Relaxed point defects in ReTeSeCl4 (I-4)

Each is one defect in a periodic cell, named by the atoms that it adds and removes. Nearby atoms may have rearranged, and its site needn't be the most stable one. Unless it was free, the lattice is the bulk crystal's, which may come from another functional.

One Cl vacancy (Cl31Re8Se8Te8, charge -2, atomic moments summing to 0.7 μB), loosely relaxed in r2SCAN+rVV10:
55
Lattice="10.7931 0 0 0 -10.7931 0 0 0 -13.2941" pbc="T T T"
Cl 6.405 -7.989 -13.144
Cl 2.949 -6.392 -13.106
Cl 4.295 -2.789 -13.07
Re 0.315 -9.359 -12.495
Re 10.517 -1.23 -12.348
Cl 10.074 -7.127 -12.144
Cl 0.783 -3.473 -12.06
Se 1.95 -0.277 -12.054
Se 8.895 -10.232 -11.996
Te 8.821 -3.162 -11.466
Te 1.852 -7.732 -11.269
Cl 6.801 -2.032 -10.881
Cl 3.947 -8.841 -10.786
Cl 3.816 -4.989 -10.077
Cl 7.028 -6.049 -10.05
Cl 10.366 -1.41 -9.862
Cl 3.434 -1.494 -9.249
Cl 7.469 -9.575 -8.912
Te 2.203 -3.38 -8.5
Te 8.651 -7.587 -8.363
Se 5.889 -3.534 -7.99
Se 4.94 -7.419 -7.918
Cl 1.807 -6.122 -7.808
Cl 9.02 -4.82 -7.813
Re 6.731 -5.79 -7.593
Re 4.083 -5.147 -7.618
Cl 2.934 -9.842 -7.139
Cl 8.414 -1.264 -6.844
Cl 1.246 -2.34 -6.597
Cl 9.71 -8.423 -6.415
Re 5.029 -6.765 -5.578
Re 5.732 -4.122 -5.637
Cl 4.796 -1.831 -5.447
Cl 6.053 -8.976 -5.329
Se 3.456 -4.905 -5.273
Se 7.324 -5.938 -5.241
Te 2.773 -8.388 -5.145
Te 7.538 -2.24 -4.869
Cl 9.534 -3.433 -4.333
Cl 1.176 -6.678 -4.061
Cl 9.091 -10.32 -3.552
Cl 1.577 -0.661 -3.568
Cl 4.804 -6.951 -3.158
Cl 5.984 -3.817 -3.184
Cl 8.56 -6.739 -2.285
Cl 2.174 -4.09 -2.256
Te 7.428 -8.789 -1.823
Te 3.257 -2.035 -1.775
Se 0.377 -8.834 -1.554
Cl 3.532 -10.02 -1.423
Se 10.332 -1.955 -1.371
Cl 7.119 -0.724 -1.2
Re 9.415 -10.499 -1.098
Re 1.301 -0.269 -1.126
Cl 7.905 -4.253 -0.063

One interstitial Re atom (Cl32Re9Se8Te8, charge +1, atomic moments summing to 1.8 μB), loosely relaxed in r2SCAN+rVV10:
57
Lattice="10.7931 0 0 0 -10.7931 0 0 0 -13.2941" pbc="T T T"
Cl 4.304 -2.856 -13.142
Cl 6.503 -7.901 -12.963
Re 10.573 -1.352 -12.265
Re 0.278 -9.465 -12.235
Cl 0.866 -3.574 -12.095
Cl 9.955 -7.264 -11.964
Se 2.004 -0.385 -11.939
Se 8.862 -10.443 -11.843
Te 1.997 -7.472 -11.507
Te 8.872 -3.355 -11.55
Cl 6.831 -2.289 -10.994
Cl 3.973 -8.599 -10.881
Cl 7.198 -6.133 -10.05
Cl 3.957 -5.001 -10.121
Cl 0.575 -9.231 -9.783
Cl 10.363 -1.662 -9.821
Cl 6.338 -10.055 -9.276
Cl 3.371 -1.44 -9.025
Te 8.889 -7.378 -8.538
Te 2.206 -3.436 -8.498
Se 5.878 -3.51 -8.068
Se 5.089 -7.467 -7.884
Cl 1.934 -6.243 -7.914
Cl 8.866 -4.297 -7.831
Re 4.15 -5.175 -7.669
Re 6.843 -5.702 -7.608
Re 7.382 -9.199 -7.461
Cl 8.198 -0.544 -7.037
Cl 2.47 -9.611 -6.771
Cl 1.197 -2.572 -6.555
Cl 9.432 -8.413 -6.243
Re 5.719 -4.021 -5.701
Re 5.174 -6.686 -5.584
Cl 4.619 -1.8 -5.554
Cl 6.313 -9.007 -5.3
Se 7.424 -5.72 -5.254
Se 3.487 -4.935 -5.341
Te 7.317 -1.967 -4.89
Te 3.27 -8.559 -4.828
Cl 9.442 -2.882 -4.469
Cl 1.337 -7.343 -4.333
Cl 9.144 -10.239 -3.36
Cl 1.567 -0.445 -3.437
Cl 4.916 -6.945 -3.168
Cl 5.944 -3.672 -3.241
Cl 2.158 -3.972 -2.375
Cl 8.585 -6.807 -2.286
Te 3.283 -1.965 -1.772
Te 7.465 -8.795 -1.621
Se 0.361 -8.804 -1.277
Se 10.403 -1.945 -1.323
Cl 3.558 -9.968 -1.22
Cl 7.226 -0.801 -1.135
Re 1.33 -0.237 -0.975
Re 9.446 -10.525 -0.914
Cl 2.87 -6.506 -0.176
Cl 8.024 -4.31 -0.234

One interstitial Re atom (Cl32Re9Se8Te8, charge +3, atomic moments summing to 1.9 μB), relaxed in r2SCAN+rVV10:
57
Lattice="10.7931 0 0 0 -10.7931 0 0 0 -13.2941" pbc="T T T"
Cl 6.581 -7.82 -13.079
Cl 4.129 -2.98 -13.058
Re 10.416 -1.402 -12.372
Re 0.223 -9.544 -12.249
Cl 0.594 -3.641 -12.116
Se 8.739 -10.433 -12.019
Se 1.879 -0.534 -11.939
Cl 10.051 -7.33 -11.849
Te 8.534 -3.348 -11.823
Te 2.09 -7.62 -11.519
Cl 6.633 -2.152 -11.075
Cl 4.073 -8.777 -10.959
Cl 3.855 -4.816 -10.057
Cl 7.086 -6.195 -9.96
Cl 10.139 -1.792 -9.859
Cl 0.46 -9.504 -9.622
Cl 3.642 -1.316 -9.155
Cl 7.9 -9.607 -9.023
Te 2.325 -3.189 -8.642
Te 8.781 -7.336 -8.339
Re 9.897 -0.07 -8.197
Se 5.899 -3.486 -7.998
Cl 1.814 -5.944 -7.88
Se 4.922 -7.355 -7.812
Cl 9.045 -4.785 -7.803
Re 4.08 -5.064 -7.572
Re 6.735 -5.723 -7.511
Cl 8.234 -1.414 -7.231
Cl 0.744 -1.286 -7.073
Cl 2.677 -9.539 -6.7
Cl 9.874 -9.149 -6.605
Re 5.71 -3.984 -5.632
Re 5.088 -6.623 -5.499
Cl 4.726 -1.73 -5.483
Cl 6.089 -8.864 -5.206
Se 7.349 -5.76 -5.163
Se 3.44 -4.825 -5.238
Te 7.445 -2.092 -4.78
Te 3.29 -8.499 -4.681
Cl 9.487 -3.184 -4.387
Cl 1.248 -7.35 -4.338
Cl 9.225 -10.176 -3.466
Cl 1.611 -0.487 -3.437
Cl 6.069 -3.531 -3.192
Cl 4.86 -6.755 -3.05
Cl 8.794 -6.718 -2.281
Cl 2.03 -4.068 -2.305
Te 7.536 -8.661 -1.767
Te 3.206 -2.082 -1.734
Se 10.343 -1.946 -1.439
Cl 7.186 -0.694 -1.358
Se 0.403 -8.83 -1.277
Cl 3.55 -10.102 -1.147
Re 9.428 -10.501 -1.035
Re 1.299 -0.3 -0.986
Cl 7.684 -4.145 -0.519
Cl 2.827 -6.623 -0.172

One interstitial Re atom (Cl32Re9Se8Te8, charge +5), loosely relaxed in r2SCAN+rVV10:
57
Lattice="10.7931 0 0 0 -10.7931 0 0 0 -13.2941" pbc="T T T"
Cl 6.533 -7.929 -13.03
Cl 4.145 -2.874 -13.033
Re 10.415 -1.426 -12.352
Re 0.154 -9.51 -12.274
Se 8.71 -10.488 -12.035
Cl 0.674 -3.608 -12.026
Se 1.853 -0.461 -11.972
Cl 9.926 -7.352 -11.855
Te 8.566 -3.408 -11.774
Te 2.008 -7.535 -11.562
Cl 6.681 -2.212 -11.012
Cl 3.95 -8.698 -10.917
Cl 3.792 -4.764 -10.094
Cl 7.168 -6.218 -9.955
Cl 10.18 -1.733 -9.834
Cl 0.346 -9.45 -9.6
Cl 3.543 -1.402 -9.156
Cl 7.918 -9.512 -9.109
Te 2.354 -3.362 -8.687
Te 8.832 -7.265 -8.37
Re 9.869 -0.025 -8.2
Se 5.91 -3.5 -7.985
Cl 1.895 -6.081 -7.907
Se 5.023 -7.408 -7.804
Cl 9.074 -4.723 -7.827
Re 4.126 -5.139 -7.564
Re 6.786 -5.719 -7.496
Cl 8.111 -1.168 -7.292
Cl 0.678 -1.129 -7.064
Cl 2.752 -9.542 -6.763
Cl 9.86 -9.064 -6.598
Re 5.721 -4.014 -5.624
Re 5.171 -6.671 -5.491
Cl 4.659 -1.798 -5.453
Cl 6.208 -8.88 -5.198
Se 7.413 -5.75 -5.153
Se 3.474 -4.913 -5.238
Te 3.369 -8.568 -4.7
Te 7.346 -2.046 -4.695
Cl 9.456 -3.041 -4.457
Cl 1.346 -7.416 -4.344
Cl 9.222 -10.242 -3.458
Cl 1.571 -0.435 -3.444
Cl 6.106 -3.552 -3.178
Cl 4.917 -6.791 -3.053
Cl 8.694 -6.773 -2.253
Cl 2.118 -4.031 -2.318
Te 7.472 -8.716 -1.729
Te 3.244 -2.038 -1.729
Se 10.392 -2.016 -1.414
Se 0.338 -8.801 -1.297
Cl 7.221 -0.806 -1.35
Cl 3.492 -10.014 -1.169
Re 9.429 -10.564 -1.057
Re 1.281 -0.261 -1.032
Cl 7.695 -4.213 -0.451
Cl 2.782 -6.628 -0.235

One interstitial Re atom (Cl32Re9Se8Te8, charge +7, atomic moments summing to 1.8 μB), loosely relaxed in r2SCAN+rVV10:
57
Lattice="10.7931 0 0 0 -10.7931 0 0 0 -13.2941" pbc="T T T"
Cl 6.607 -7.883 -13.044
Cl 4.172 -2.746 -12.899
Re 0.097 -9.379 -12.315
Re 10.574 -1.361 -12.295
Cl 0.863 -3.479 -11.96
Se 1.931 -0.241 -12.018
Se 8.765 -10.533 -11.94
Cl 9.906 -7.284 -11.898
Te 2.105 -7.464 -11.531
Te 8.748 -3.382 -11.55
Cl 4.008 -8.693 -11.027
Cl 6.804 -2.226 -10.963
Cl 7.01 -6.05 -10.055
Cl 3.836 -4.773 -10.083
Cl 0.2 -9.25 -9.684
Cl 10.57 -1.57 -9.699
Cl 3.534 -1.408 -9.277
Cl 7.286 -9.405 -9.197
Te 2.347 -3.338 -8.67
Te 8.469 -7.464 -8.601
Se 4.902 -7.349 -7.946
Cl 1.839 -6.009 -7.908
Cl 8.966 -4.795 -7.868
Se 5.901 -3.444 -7.932
Re 10.782 -0.018 -7.889
Re 6.709 -5.716 -7.565
Re 4.089 -5.082 -7.584
Cl 2.028 -9.975 -7.235
Cl 8.769 -0.874 -7.196
Cl 9.988 -8.93 -6.703
Cl 0.818 -1.917 -6.749
Re 5.065 -6.722 -5.618
Re 5.708 -4.074 -5.606
Cl 6.007 -8.966 -5.33
Cl 4.766 -1.836 -5.307
Se 7.331 -5.899 -5.226
Se 3.436 -4.901 -5.249
Te 3.294 -8.544 -4.674
Te 7.496 -2.265 -4.64
Cl 1.279 -7.448 -4.264
Cl 9.515 -3.363 -4.278
Cl 9.275 -10.28 -3.406
Cl 1.487 -0.49 -3.437
Cl 4.584 -7.155 -3.146
Cl 6.191 -3.657 -3.129
Cl 8.798 -6.791 -2.25
Cl 2.164 -4.039 -2.192
Te 7.531 -8.705 -1.721
Te 3.324 -2.068 -1.651
Cl 3.499 -9.979 -1.306
Se 0.406 -8.735 -1.325
Se 10.409 -2.02 -1.332
Cl 7.28 -0.766 -1.227
Re 1.293 -0.242 -1.092
Re 9.493 -10.528 -1.014
Cl 8.025 -4.223 -0.264
Cl 2.806 -6.533 -0.205

One interstitial Re atom (Cl32Re9Se8Te8, charge -1, atomic moments summing to 1.7 μB), loosely relaxed in r2SCAN+rVV10:
57
Lattice="10.7931 0 0 0 -10.7931 0 0 0 -13.2941" pbc="T T T"
Cl 7.418 -3.711 -13.281
Cl 4.302 -2.869 -13.267
Cl 6.496 -7.586 -13.204
Re 0.314 -9.301 -12.292
Cl 10.144 -6.992 -12.168
Re 10.608 -1.265 -12.082
Se 2.025 -0.227 -11.971
Se 8.728 -9.859 -11.812
Te 2.138 -7.368 -11.75
Cl 1.227 -3.241 -11.848
Te 8.901 -3.265 -11.408
Cl 4.111 -8.537 -11.082
Cl 6.2 -1.003 -10.766
Re 8.496 -1.023 -10.286
Cl 3.854 -4.97 -10.104
Cl 7.067 -6.146 -10.04
Cl 0.717 -8.822 -9.897
Cl 0.03 -1.064 -9.608
Cl 3.396 -1.49 -8.951
Cl 7.654 -9.781 -8.76
Te 2.18 -3.446 -8.417
Te 8.726 -7.595 -8.292
Cl 8.245 -1.973 -8.142
Se 4.954 -7.538 -7.972
Se 5.816 -3.64 -8.036
Cl 1.794 -6.236 -7.916
Cl 9.04 -4.972 -7.796
Re 4.056 -5.28 -7.65
Re 6.718 -5.873 -7.611
Cl 2.385 -9.74 -6.85
Cl 1.198 -2.595 -6.433
Cl 9.695 -8.385 -6.29
Re 5.66 -4.195 -5.657
Re 5.078 -6.867 -5.633
Cl 4.678 -1.924 -5.492
Cl 6.109 -9.116 -5.381
Se 3.412 -5.093 -5.318
Se 7.311 -5.944 -5.248
Te 7.438 -2.216 -5.014
Te 3.299 -8.79 -4.882
Cl 1.357 -7.564 -4.284
Cl 9.422 -3.309 -4.321
Cl 1.379 -0.566 -3.438
Cl 9.081 -10.362 -3.303
Cl 4.795 -7.14 -3.205
Cl 5.72 -3.968 -3.202
Cl 8.748 -6.659 -2.348
Cl 1.892 -4.027 -2.339
Te 3.122 -2.05 -1.829
Te 7.543 -8.652 -1.731
Cl 3.506 -10.049 -1.379
Se 0.34 -8.806 -1.367
Se 10.264 -1.928 -1.104
Cl 7.093 -0.506 -0.979
Re 1.261 -0.233 -0.976
Re 9.399 -10.445 -0.825
Cl 3.016 -6.57 -0.497

One interstitial Re atom (Cl32Re9Se8Te8, charge -3, atomic moments summing to 2 μB), relaxed in r2SCAN+rVV10:
57
Lattice="10.7931 0 0 0 -10.7931 0 0 0 -13.2941" pbc="T T T"
Cl 2.925 -6.355 -13.28
Cl 7.871 -4.435 -13.276
Cl 6.581 -7.905 -12.893
Cl 4.219 -2.882 -12.9
Re 0.238 -9.452 -12.33
Re 10.558 -1.339 -12.329
Cl 10.012 -7.2 -12.071
Cl 0.784 -3.591 -12.071
Se 8.815 -10.433 -11.987
Se 1.982 -0.358 -11.989
Te 1.979 -7.525 -11.466
Te 8.819 -3.265 -11.463
Cl 3.971 -8.688 -10.869
Cl 6.826 -2.103 -10.864
Cl 6.976 -5.85 -10.089
Cl 3.825 -4.944 -10.091
Cl 0.46 -9.216 -9.856
Cl 10.337 -1.573 -9.855
Cl 7.525 -9.36 -9.075
Cl 3.272 -1.436 -9.078
Te 8.674 -7.361 -8.479
Te 2.122 -3.435 -8.485
Se 5.048 -7.379 -7.958
Se 5.748 -3.415 -7.957
Cl 1.81 -6.193 -7.875
Cl 8.988 -4.602 -7.872
Re 6.74 -5.628 -7.615
Re 4.057 -5.167 -7.616
Cl 2.526 -9.611 -7.054
Cl 8.266 -1.183 -7.055
Cl 9.849 -8.304 -6.666
Cl 0.946 -2.495 -6.672
Re 5.193 -6.776 -5.63
Re 5.602 -4.019 -5.63
Cl 6.706 -8.714 -5.436
Cl 4.087 -2.081 -5.437
Se 7.35 -5.693 -5.261
Se 3.444 -5.102 -5.262
Te 3.503 -8.83 -5.001
Te 7.288 -1.962 -5.001
Cl 1.005 -7.128 -4.334
Cl 9.788 -3.657 -4.333
Cl 9.103 -10.288 -3.437
Cl 1.685 -0.504 -3.44
Re 10.789 -5.395 -3.33
Cl 4.896 -7.09 -3.212
Cl 5.897 -3.704 -3.212
Cl 9.064 -6.399 -2.31
Cl 1.724 -4.393 -2.314
Te 3.423 -1.91 -1.656
Te 7.37 -8.881 -1.649
Se 0.306 -8.839 -1.39
Se 10.487 -1.952 -1.388
Cl 3.335 -9.515 -1.214
Cl 7.458 -1.276 -1.207
Re 9.416 -10.582 -1.02
Re 1.377 -0.21 -1.022

One interstitial Re atom (Cl32Re9Se8Te8, charge +2, atomic moments summing to 1.2 μB), loosely relaxed in r2SCAN+rVV10:
57
Lattice="10.7931 0 0 0 -10.7931 0 0 0 -13.2941" pbc="T T T"
Cl 6.608 -7.787 -13.063
Cl 4.083 -3.049 -13.054
Re 10.394 -1.389 -12.351
Re 0.255 -9.544 -12.223
Cl 0.521 -3.646 -12.075
Se 8.754 -10.387 -12.009
Se 1.873 -0.569 -11.907
Cl 10.117 -7.31 -11.834
Te 8.474 -3.301 -11.785
Te 2.148 -7.652 -11.451
Cl 6.586 -2.053 -11.083
Cl 4.109 -8.866 -10.937
Cl 4.096 -5.115 -10.129
Cl 7.201 -6.188 -9.964
Cl 10.059 -1.757 -9.841
Cl 0.444 -9.492 -9.602
Cl 7.855 -9.576 -9.089
Cl 3.584 -1.301 -9.007
Te 2.33 -3.251 -8.537
Te 8.823 -7.326 -8.344
Re 9.797 -0.016 -8.208
Cl 1.864 -6.021 -7.968
Se 5.91 -3.512 -8.047
Se 5.025 -7.405 -7.829
Cl 9.09 -4.736 -7.795
Re 4.137 -5.128 -7.654
Re 6.792 -5.723 -7.516
Cl 8.128 -1.341 -7.275
Cl 0.573 -1.109 -7.009
Cl 2.655 -9.495 -6.772
Cl 9.723 -9.052 -6.576
Re 5.708 -3.991 -5.663
Re 5.119 -6.64 -5.526
Cl 4.709 -1.741 -5.523
Se 3.446 -4.863 -5.326
Cl 6.11 -8.887 -5.186
Se 7.364 -5.737 -5.157
Te 7.429 -2.054 -4.862
Te 3.301 -8.501 -4.739
Cl 9.495 -3.13 -4.462
Cl 1.262 -7.347 -4.359
Cl 9.241 -10.149 -3.45
Cl 1.606 -0.498 -3.414
Cl 5.947 -3.611 -3.212
Cl 4.831 -6.783 -3.079
Cl 8.85 -6.682 -2.253
Cl 1.982 -4.099 -2.318
Te 7.578 -8.623 -1.754
Te 3.185 -2.137 -1.732
Se 10.32 -1.937 -1.421
Se 0.455 -8.834 -1.252
Cl 7.19 -0.633 -1.338
Cl 3.568 -10.156 -1.122
Re 9.449 -10.475 -1.018
Re 1.306 -0.322 -0.96
Cl 7.637 -4.1 -0.497
Cl 2.876 -6.653 -0.111

One interstitial Re atom (Cl32Re9Se8Te8, charge +4, atomic moments summing to 2.8 μB), loosely relaxed in r2SCAN+rVV10:
57
Lattice="10.7931 0 0 0 -10.7931 0 0 0 -13.2941" pbc="T T T"
Cl 6.517 -7.912 -13.1
Cl 4.15 -2.914 -13.058
Re 10.432 -1.392 -12.366
Re 0.169 -9.525 -12.27
Se 8.702 -10.467 -12.049
Cl 0.668 -3.591 -12.037
Cl 9.938 -7.347 -11.862
Se 1.873 -0.468 -11.941
Te 8.578 -3.374 -11.836
Te 2.009 -7.556 -11.597
Cl 6.653 -2.234 -11.07
Cl 3.994 -8.657 -10.949
Cl 3.735 -4.717 -10.056
Cl 7.155 -6.224 -9.974
Cl 10.093 -1.733 -9.822
Cl 0.448 -9.482 -9.609
Cl 7.894 -9.577 -9.081
Cl 3.601 -1.362 -9.145
Te 2.357 -3.269 -8.635
Te 8.794 -7.285 -8.416
Re 9.861 -0.008 -8.172
Se 5.917 -3.495 -7.976
Cl 1.85 -5.988 -7.86
Se 4.963 -7.382 -7.806
Cl 9.068 -4.775 -7.832
Re 6.761 -5.728 -7.501
Re 4.107 -5.098 -7.543
Cl 8.176 -1.298 -7.19
Cl 0.692 -1.169 -7.027
Cl 2.732 -9.546 -6.708
Cl 9.871 -9.051 -6.595
Re 5.738 -4.012 -5.614
Re 5.136 -6.657 -5.492
Cl 4.726 -1.777 -5.441
Cl 6.143 -8.887 -5.21
Se 7.396 -5.78 -5.163
Se 3.477 -4.874 -5.211
Te 3.338 -8.538 -4.668
Te 7.443 -2.117 -4.691
Cl 9.5 -3.192 -4.371
Cl 1.308 -7.375 -4.328
Cl 9.211 -10.232 -3.485
Cl 1.608 -0.462 -3.438
Cl 6.102 -3.577 -3.171
Cl 4.906 -6.783 -3.047
Cl 8.711 -6.783 -2.304
Cl 2.098 -4.016 -2.333
Te 7.478 -8.738 -1.789
Te 3.239 -2.018 -1.739
Se 10.384 -1.969 -1.426
Cl 7.192 -0.783 -1.373
Se 0.343 -8.828 -1.303
Cl 3.52 -10.029 -1.154
Re 9.409 -10.541 -1.053
Re 1.296 -0.272 -0.99
Cl 7.747 -4.2 -0.521
Cl 2.764 -6.617 -0.267

One interstitial Re atom (Cl32Re9Se8Te8, charge +6, atomic moments summing to 2.8 μB), loosely relaxed in r2SCAN+rVV10:
57
Lattice="10.7931 0 0 0 -10.7931 0 0 0 -13.2941" pbc="T T T"
Cl 4.287 -2.811 -13.07
Cl 6.524 -7.982 -13.044
Re 0.165 -9.432 -12.273
Re 10.643 -1.362 -12.284
Se 8.8 -10.546 -11.973
Se 2.006 -0.245 -11.963
Cl 9.86 -7.32 -11.929
Cl 0.948 -3.468 -11.947
Te 1.98 -7.406 -11.584
Te 8.811 -3.385 -11.604
Cl 3.962 -8.508 -11.003
Cl 6.846 -2.271 -10.998
Cl 7.002 -6.059 -10.072
Cl 3.814 -4.748 -10.086
Cl 0.226 -9.254 -9.663
Cl 10.568 -1.552 -9.674
Cl 7.27 -9.409 -9.213
Cl 3.536 -1.398 -9.22
Te 2.329 -3.331 -8.666
Te 8.473 -7.476 -8.643
Se 4.883 -7.353 -7.939
Cl 1.834 -5.997 -7.902
Cl 8.966 -4.812 -7.88
Se 5.917 -3.453 -7.939
Re 0.002 -0.013 -7.862
Re 6.709 -5.734 -7.572
Re 4.088 -5.07 -7.582
Cl 2.037 -9.979 -7.175
Cl 8.765 -0.85 -7.176
Cl 9.987 -8.905 -6.691
Cl 0.816 -1.926 -6.707
Re 5.049 -6.722 -5.611
Re 5.735 -4.08 -5.612
Cl 5.961 -8.974 -5.298
Se 3.447 -4.874 -5.252
Cl 4.821 -1.827 -5.308
Se 7.334 -5.927 -5.237
Te 3.257 -8.518 -4.614
Te 7.522 -2.282 -4.608
Cl 1.266 -7.365 -4.225
Cl 9.511 -3.434 -4.213
Cl 9.262 -10.306 -3.42
Cl 1.539 -0.471 -3.417
Cl 4.578 -7.112 -3.125
Cl 6.193 -3.685 -3.123
Cl 8.643 -6.808 -2.274
Cl 2.153 -3.962 -2.291
Te 7.49 -8.79 -1.71
Te 3.31 -1.981 -1.724
Cl 3.517 -9.93 -1.261
Se 0.347 -8.777 -1.31
Se 10.453 -2.004 -1.322
Cl 7.281 -0.848 -1.273
Re 9.474 -10.557 -1.022
Re 1.327 -0.224 -1.012
Cl 2.686 -6.487 -0.273
Cl 8.084 -4.269 -0.3

One interstitial Re atom (Cl32Re9Se8Te8, charge +8, atomic moments summing to 0.9 μB), loosely relaxed in r2SCAN+rVV10:
57
Lattice="10.7931 0 0 0 -10.7931 0 0 0 -13.2941" pbc="T T T"
Cl 6.6 -7.94 -12.998
Cl 4.224 -2.678 -12.918
Re 0.087 -9.39 -12.329
Re 10.592 -1.364 -12.326
Se 8.77 -10.57 -11.957
Cl 0.921 -3.455 -11.977
Se 1.935 -0.224 -12.045
Cl 9.868 -7.31 -11.915
Te 8.808 -3.419 -11.566
Te 2.06 -7.449 -11.513
Cl 3.974 -8.658 -11.002
Cl 6.854 -2.305 -10.938
Cl 6.988 -6.014 -10.065
Cl 3.832 -4.807 -10.085
Cl 0.195 -9.261 -9.691
Cl 10.566 -1.577 -9.7
Cl 3.506 -1.44 -9.287
Cl 7.277 -9.375 -9.205
Te 2.331 -3.369 -8.702
Te 8.462 -7.444 -8.647
Se 4.929 -7.386 -7.919
Cl 1.863 -6.054 -7.89
Cl 8.925 -4.741 -7.862
Se 5.862 -3.408 -7.918
Re 10.788 -0.027 -7.936
Re 6.707 -5.68 -7.581
Re 4.083 -5.114 -7.594
Cl 2.029 -10.028 -7.28
Cl 8.764 -0.832 -7.257
Cl 9.95 -8.939 -6.762
Cl 0.844 -1.924 -6.796
Re 5.052 -6.723 -5.603
Re 5.714 -4.061 -5.599
Cl 6 -8.949 -5.244
Se 7.322 -5.899 -5.232
Se 3.441 -4.886 -5.249
Cl 4.772 -1.836 -5.247
Te 3.315 -8.535 -4.524
Te 7.475 -2.258 -4.524
Cl 1.298 -7.407 -4.254
Cl 9.48 -3.4 -4.248
Cl 1.496 -0.429 -3.469
Cl 9.267 -10.316 -3.415
Cl 4.599 -7.064 -3.097
Cl 6.171 -3.714 -3.095
Cl 8.685 -6.822 -2.276
Cl 2.263 -4.003 -2.216
Te 7.489 -8.756 -1.685
Te 3.375 -2.011 -1.664
Se 10.481 -2.032 -1.358
Cl 3.484 -9.881 -1.32
Se 0.356 -8.718 -1.338
Cl 7.322 -0.867 -1.245
Re 1.31 -0.199 -1.129
Re 9.495 -10.562 -1.033
Cl 8.075 -4.265 -0.272
Cl 2.761 -6.488 -0.171

One interstitial Re atom (Cl32Re9Se8Te8, charge -2, atomic moments summing to 1.3 μB), loosely relaxed in r2SCAN+rVV10:
57
Lattice="10.7931 0 0 0 -10.7931 0 0 0 -13.2941" pbc="T T T"
Cl 7.773 -4.339 -13.286
Cl 6.607 -7.829 -13.071
Cl 4.194 -2.95 -13.073
Re 0.259 -9.458 -12.325
Re 10.537 -1.333 -12.326
Cl 10.059 -7.195 -12.072
Cl 0.738 -3.595 -12.072
Se 8.82 -10.402 -11.99
Se 1.976 -0.39 -11.992
Te 2.038 -7.564 -11.467
Te 8.758 -3.225 -11.462
Cl 4.02 -8.749 -10.883
Cl 6.776 -2.04 -10.877
Cl 6.979 -5.877 -10.087
Cl 3.824 -4.919 -10.09
Cl 0.488 -9.222 -9.861
Cl 10.311 -1.567 -9.861
Cl 7.487 -9.397 -9.063
Cl 3.312 -1.398 -9.067
Te 8.656 -7.409 -8.458
Te 2.146 -3.387 -8.464
Se 5.027 -7.375 -7.954
Se 5.77 -3.42 -7.953
Cl 1.802 -6.154 -7.876
Cl 8.996 -4.643 -7.869
Re 6.737 -5.645 -7.613
Re 4.06 -5.151 -7.615
Cl 2.468 -9.603 -6.982
Cl 8.327 -1.192 -6.976
Cl 9.795 -8.368 -6.637
Cl 1 -2.43 -6.646
Re 5.178 -6.772 -5.624
Re 5.614 -4.024 -5.624
Cl 6.634 -8.755 -5.417
Cl 4.157 -2.041 -5.42
Se 7.352 -5.712 -5.262
Se 3.44 -5.083 -5.266
Te 3.467 -8.808 -4.965
Te 7.324 -1.989 -4.961
Cl 0.919 -7.174 -4.277
Cl 9.878 -3.613 -4.279
Cl 9.15 -10.291 -3.458
Cl 1.639 -0.5 -3.46
Cl 4.894 -7.068 -3.195
Re 10.788 -5.396 -3.249
Cl 5.894 -3.727 -3.194
Cl 8.952 -6.269 -2.275
Cl 1.835 -4.522 -2.282
Te 7.405 -8.874 -1.761
Te 3.389 -1.914 -1.767
Se 0.332 -8.831 -1.378
Se 10.461 -1.96 -1.378
Cl 3.399 -9.639 -1.226
Cl 7.394 -1.15 -1.225
Re 9.431 -10.565 -1.027
Re 1.363 -0.226 -1.029
Cl 3.017 -6.452 -0.002

One interstitial Te atom (Cl32Re8Se8Te9, charge +2), loosely relaxed in r2SCAN+rVV10:
57
Lattice="10.7931 0 0 0 -10.7931 0 0 0 -13.2941" pbc="T T T"
Cl 4.177 -3.094 -13.194
Cl 6.665 -7.699 -13.119
Cl 2.264 -5.749 -13.054
Re 0.523 -9.483 -12.361
Te 3.167 -8.31 -12.32
Re 10.398 -1.251 -12.279
Cl 10.317 -7.2 -12.187
Se 8.956 -10.115 -11.952
Cl 0.292 -3.586 -11.96
Se 1.937 -0.687 -11.982
Te 8.378 -2.913 -11.429
Cl 6.486 -1.549 -11.016
Te 1.64 -6.474 -10.769
Cl 4.253 -9.63 -10.676
Cl 3.795 -5.061 -10.165
Cl 7.003 -5.949 -10.12
Cl 0.76 -9.021 -9.943
Cl 10.2 -1.383 -9.819
Cl 7.541 -9.481 -8.959
Cl 3.2 -1.471 -8.963
Te 8.683 -7.486 -8.41
Te 2.046 -3.365 -8.263
Se 5.041 -7.439 -8.012
Se 5.787 -3.495 -8.04
Cl 1.895 -6.423 -7.913
Cl 8.969 -4.672 -7.908
Re 6.741 -5.718 -7.668
Re 4.052 -5.214 -7.668
Cl 2.596 -9.786 -6.867
Cl 8.262 -1.201 -6.894
Cl 9.687 -8.308 -6.459
Cl 1.189 -2.537 -6.291
Re 5.148 -6.795 -5.67
Re 5.658 -4.109 -5.687
Cl 4.598 -1.893 -5.46
Cl 6.215 -9.002 -5.411
Se 7.368 -5.827 -5.32
Se 3.438 -5.082 -5.316
Te 3.425 -8.775 -4.911
Te 7.401 -2.137 -4.919
Cl 1.408 -7.627 -4.392
Cl 9.386 -3.289 -4.326
Cl 9.212 -10.199 -3.453
Cl 1.592 -0.639 -3.464
Cl 4.881 -7.044 -3.218
Cl 5.904 -3.848 -3.244
Cl 1.891 -4.151 -2.466
Cl 8.919 -6.563 -2.266
Te 3.163 -2.269 -1.858
Te 7.685 -8.539 -1.805
Se 0.585 -8.91 -1.443
Se 10.209 -1.933 -1.321
Cl 3.629 -10.201 -1.19
Cl 7.201 -0.458 -1.18
Re 9.511 -10.402 -1.009
Re 1.322 -0.415 -1.034
Cl 7.578 -3.987 -0.062
